Relaxed structures: In0.6875Al0.3125Sb/In0.625Ga0.375Sb on In0.9375Al0.0625Sb(001)

Each layer is strained to the substrate's lattice, and an alloy is one quasirandom cell.

Bulk In0.6875Al0.3125Sb, strained in its (001) plane (5 Al, 11 In and 16 Sb atoms), relaxed in r2SCAN+rVV10:
32
Lattice="9.1981 0 0 0 9.1981 0 0 0 12.6119" pbc="T T T"
In 4.613 4.616 0.714
In 9.185 4.617 0.714
Al 4.614 9.182 0.724
In 9.185 9.179 0.721
Sb 2.397 0 2.264
Sb 2.301 4.597 2.317
Sb 6.898 4.606 2.342
Sb 6.803 9.188 2.288
In 2.333 2.294 3.942
In 6.865 2.293 3.948
In 2.335 6.903 3.935
In 6.866 6.903 3.942
Sb 0.001 2.291 5.542
Sb 9.191 6.907 5.516
Sb 4.598 2.388 5.642
Sb 4.609 6.811 5.618
Al 4.614 4.614 7.169
In 9.18 4.613 7.167
In 4.617 9.186 7.159
In 9.178 9.184 7.159
Sb 2.393 4.687 8.696
Sb 2.299 9.111 8.748
Sb 6.896 0.001 8.823
Sb 6.802 4.6 8.771
In 2.329 2.305 10.247
Al 6.866 2.301 10.249
Al 2.33 6.896 10.246
Al 6.87 6.898 10.248
Sb 0.001 6.889 11.648
Sb 9.109 2.307 11.723
Sb 4.601 6.985 11.746
Sb 4.685 2.213 11.822

Bulk In0.625Ga0.375Sb, strained in its (001) plane (In0.625Ga0.375Sb), relaxed in r2SCAN+rVV10:
{"group": "Pm", "cell": {"a": 9.198, "b": 9.198, "c": 12.466, "beta": 90.0}, "sites": [["Ga", "1a", 0.5037, 0, 0.5678], ["Ga", "1b", 0.5029, 0.5, 0.5666], ["Ga", "1b", 0.5047, 0.5, 0.0581], ["Ga", "1b", 0.996, 0.5, 0.5657], ["Ga", "2c", 0.7458, 0.2538, 0.8087], ["In", "1a", 0.5034, 0, 0.0585], ["In", "1a", 0.9962, 0, 0.5666], ["In", "1a", 0.9963, 0, 0.0582], ["In", "1b", 0.9972, 0.5, 0.0583], ["In", "2c", 0.2533, 0.254, 0.809], ["In", "2c", 0.2544, 0.2539, 0.3159], ["In", "2c", 0.7465, 0.2539, 0.317], ["Sb", "1a", 0.2498, 0, 0.1872], ["Sb", "1a", 0.261, 0, 0.6836], ["Sb", "1a", 0.7387, 0, 0.6956], ["Sb", "1a", 0.75, 0, 0.1918], ["Sb", "1b", 0.2492, 0.5, 0.6751], ["Sb", "1b", 0.2624, 0.5, 0.1783], ["Sb", "1b", 0.7392, 0.5, 0.183], ["Sb", "1b", 0.7493, 0.5, 0.6872], ["Sb", "2c", 0.5015, 0.2498, 0.4524], ["Sb", "2c", 0.5099, 0.2612, 0.9355], ["Sb", "2c", 0.9894, 0.2501, 0.9268], ["Sb", "2c", 0.9993, 0.2614, 0.4438]]}

A superlattice of the two layers (6 Al, 7 Ga, 35 In and 48 Sb atoms), relaxed in r2SCAN:
96
Lattice="9.1981 0 0 0 9.1981 0 0 0 37.6164" pbc="T T T"
In 0.016 0.003 0.823
Al 4.585 0.004 0.834
In 0.017 4.594 0.812
In 4.583 4.594 0.813
Sb 6.806 0.013 2.347
Sb 2.395 0.003 2.388
Sb 2.3 4.596 2.438
Sb 6.899 4.585 2.393
In 2.335 2.293 4.043
In 6.867 2.294 4.023
In 2.336 6.905 4.032
In 6.867 6.903 3.97
Sb 9.194 2.292 5.611
Sb 9.176 6.907 5.568
Sb 4.607 2.388 5.713
Sb 4.628 6.81 5.671
Al 4.622 4.618 7.219
In 9.175 4.617 7.212
In 4.624 9.182 7.206
In 9.172 9.181 7.206
Sb 2.393 4.689 8.722
Sb 6.805 4.601 8.807
Sb 2.299 9.11 8.774
Sb 6.898 0 8.861
In 2.331 2.307 10.262
Al 6.87 2.303 10.267
Al 2.33 6.895 10.26
Al 6.873 6.897 10.264
Sb 0.002 6.888 11.644
Sb 9.111 2.31 11.727
Sb 4.603 6.982 11.741
Sb 4.69 2.217 11.824
In 4.62 4.621 13.316
In 9.179 4.623 13.316
Al 4.619 9.178 13.312
In 9.181 9.175 13.316
Sb 2.399 9.195 14.825
Sb 2.301 4.599 14.894
Sb 6.899 4.619 14.946
Sb 6.801 9.176 14.874
In 2.337 2.286 16.487
In 6.865 2.285 16.51
In 2.338 6.91 16.49
In 6.865 6.912 16.553
Sb 0.011 2.273 18.07
Sb 0.021 6.923 18.086
Sb 4.591 2.377 18.178
Sb 4.581 6.821 18.195
In 0.015 0.004 19.725
In 4.585 0.004 19.732
In 0.016 4.594 19.67
Ga 4.589 4.596 19.674
Sb 2.407 4.594 21.217
Sb 6.797 4.597 21.17
Sb 6.901 0.001 21.317
Sb 2.298 0.003 21.366
In 2.342 2.345 22.923
In 6.862 2.345 22.862
In 2.342 6.852 22.915
In 6.861 6.852 22.859
Sb 9.174 2.407 24.461
Sb 9.175 6.79 24.458
Sb 4.63 2.3 24.574
Sb 4.629 6.898 24.57
Ga 4.647 -0.001 25.999
Ga 4.632 4.599 25.982
Ga 9.151 4.599 25.966
In 9.158 9.197 25.974
Sb 2.29 4.599 27.308
Sb 2.402 0 27.424
Sb 6.892 4.599 27.468
Sb 6.801 -0.001 27.584
In 2.327 2.343 28.972
Ga 6.857 2.344 28.968
In 2.327 6.854 28.972
Ga 6.857 6.854 28.968
Sb 9.094 2.315 30.429
Sb 9.094 6.883 30.428
Sb 4.692 2.415 30.535
Sb 4.692 6.783 30.534
In 4.642 9.197 32.024
In 9.151 9.197 32.023
Ga 4.652 4.599 32.076
In 9.162 4.6 32.082
Sb 2.412 4.601 33.555
Sb 2.298 9.196 33.577
Sb 6.799 4.6 33.657
Sb 6.896 9.197 33.683
In 2.339 2.298 35.199
In 2.339 6.9 35.208
In 6.862 2.299 35.282
In 6.862 6.899 35.286
Sb 0.025 2.307 36.807
Sb 0.023 6.89 36.817
Sb 4.575 2.206 36.917
Sb 4.578 6.991 36.927
